Relaxed structures from a DFT study of CHNH2 adsorbed on Al-terminated RuAl(100)

They can include metastable forms and reference structures, such as a clean host or a free molecule. Learned potentials proposed many of the starting structures, and made any amorphous part.

A slab (Al48CH3NRu36), relaxed in rev-vdW-DF2 with the first 48 atoms held:
89
Lattice="10.7907 0 0 -4.1503 9.9606 0 0 0 25" pbc="T T F"
Al 0 0 6
Al 4.15 0.83 6
Al 8.3 1.66 6
Al 1.66 2.49 6
Al 5.81 3.32 6
Al -0.83 4.15 6
Al 3.32 4.98 6
Al 7.471 5.81 6
Al 0.83 6.64 6
Al 4.98 7.471 6
Al -1.66 8.3 6
Al 2.49 9.131 6
Ru 2.075 0.415 7.496
Ru 6.225 1.245 7.496
Ru -0.415 2.075 7.496
Ru 3.735 2.905 7.496
Ru 7.886 3.735 7.496
Ru 1.245 4.565 7.496
Ru 5.395 5.395 7.496
Ru -1.245 6.225 7.496
Ru 2.905 7.056 7.496
Ru 7.055 7.886 7.496
Ru 0.415 8.716 7.496
Ru 4.565 9.546 7.496
Al 0 0 8.993
Al 4.15 0.83 8.993
Al 8.3 1.66 8.993
Al 1.66 2.49 8.993
Al 5.81 3.32 8.993
Al -0.83 4.15 8.993
Al 3.32 4.98 8.993
Al 7.471 5.81 8.993
Al 0.83 6.64 8.993
Al 4.98 7.471 8.993
Al -1.66 8.3 8.993
Al 2.49 9.131 8.993
Ru 2.075 0.415 10.489
Ru 6.225 1.245 10.489
Ru -0.415 2.075 10.489
Ru 3.735 2.905 10.489
Ru 7.886 3.735 10.489
Ru 1.245 4.565 10.489
Ru 5.395 5.395 10.489
Ru -1.245 6.225 10.489
Ru 2.905 7.056 10.489
Ru 7.055 7.886 10.489
Ru 0.415 8.716 10.489
Ru 4.565 9.546 10.489
Al 10.786 0.001 11.96
Al 4.161 0.803 11.977
Al 8.296 1.656 11.967
Al 1.657 2.494 11.96
Al 5.815 3.313 11.963
Al -0.827 4.151 11.963
Al 3.319 4.986 11.959
Al 7.474 5.81 11.96
Al 0.825 6.655 11.997
Al 4.978 7.471 11.96
Al -1.641 8.303 11.971
Al 2.47 9.133 11.99
Ru 2.067 0.415 13.523
Ru -0.415 2.078 13.52
Ru 3.733 2.925 13.494
Ru 7.885 3.733 13.509
Ru 1.248 4.564 13.534
Ru 5.408 5.388 13.524
Ru -1.239 6.23 13.516
Ru 2.904 7.06 13.501
Ru 7.041 7.883 13.505
Ru 4.57 9.547 13.528
Ru 6.226 1.235 13.555
Ru 0.422 8.691 13.654
Al 10.786 0.001 14.785
Al 4.124 0.884 14.754
Al 8.306 1.668 14.789
Al 1.663 2.491 14.78
Al 5.813 3.313 14.787
Al -0.839 4.158 14.782
Al 3.326 5.005 14.778
Al 7.492 5.812 14.78
Al 4.962 7.46 14.772
Al -1.716 8.294 14.774
Al 0.858 6.546 14.924
Al 2.565 9.127 14.88
C 0.553 8.129 16.029
H -0.331 8.201 16.703
N 1.728 8.838 16.668
H 1.478 9.732 17.11
H 2.181 8.25 17.378

A slab (Al48CH3NRu36), relaxed in rev-vdW-DF2 with the first 48 atoms held:
89
Lattice="10.7907 0 0 -4.1503 9.9606 0 0 0 25" pbc="T T F"
Al 0 0 6
Al 4.15 0.83 6
Al 8.3 1.66 6
Al 1.66 2.49 6
Al 5.81 3.32 6
Al -0.83 4.15 6
Al 3.32 4.98 6
Al 7.471 5.81 6
Al 0.83 6.64 6
Al 4.98 7.471 6
Al -1.66 8.3 6
Al 2.49 9.131 6
Ru 2.075 0.415 7.496
Ru 6.225 1.245 7.496
Ru -0.415 2.075 7.496
Ru 3.735 2.905 7.496
Ru 7.886 3.735 7.496
Ru 1.245 4.565 7.496
Ru 5.395 5.395 7.496
Ru -1.245 6.225 7.496
Ru 2.905 7.056 7.496
Ru 7.055 7.886 7.496
Ru 0.415 8.716 7.496
Ru 4.565 9.546 7.496
Al 0 0 8.993
Al 4.15 0.83 8.993
Al 8.3 1.66 8.993
Al 1.66 2.49 8.993
Al 5.81 3.32 8.993
Al -0.83 4.15 8.993
Al 3.32 4.98 8.993
Al 7.471 5.81 8.993
Al 0.83 6.64 8.993
Al 4.98 7.471 8.993
Al -1.66 8.3 8.993
Al 2.49 9.131 8.993
Ru 2.075 0.415 10.489
Ru 6.225 1.245 10.489
Ru -0.415 2.075 10.489
Ru 3.735 2.905 10.489
Ru 7.886 3.735 10.489
Ru 1.245 4.565 10.489
Ru 5.395 5.395 10.489
Ru -1.245 6.225 10.489
Ru 2.905 7.056 10.489
Ru 7.055 7.886 10.489
Ru 0.415 8.716 10.489
Ru 4.565 9.546 10.489
Al -0.778 4.155 11.946
Al 4.137 0.831 11.965
Al 8.32 1.614 11.975
Al 1.65 2.479 11.977
Al 5.76 3.32 11.976
Al 3.343 4.985 11.972
Al 7.455 5.871 11.967
Al 0.823 6.643 11.967
Al 4.986 7.491 12.005
Al -1.672 8.297 11.98
Al 2.509 9.117 11.973
Al 6.63 9.939 11.997
Ru 7.893 3.755 13.312
Ru 2.067 0.409 13.531
Ru 6.239 1.245 13.464
Ru 3.733 2.901 13.546
Ru 1.274 4.572 13.496
Ru 2.905 7.061 13.531
Ru 0.413 8.711 13.524
Ru -0.46 2.062 13.574
Ru 5.433 5.371 13.57
Ru -1.27 6.211 13.559
Ru 7.059 7.852 13.599
Ru 4.553 9.603 13.629
Al -0.804 4.144 14.717
Al 4.172 0.833 14.774
Al 1.644 2.493 14.783
Al 3.342 4.982 14.794
Al 0.828 6.627 14.785
Al 4.972 7.464 14.809
Al -1.656 8.299 14.815
Al 2.473 9.161 14.804
Al -4.141 9.949 14.835
Al 5.81 3.262 14.91
Al 7.488 5.674 14.949
Al 8.165 1.906 15.025
C 7.117 3.124 16.433
N 7.546 4.57 16.751
H 8.47 4.615 17.206
H 6.858 2.617 17.382
H 6.883 4.957 17.437
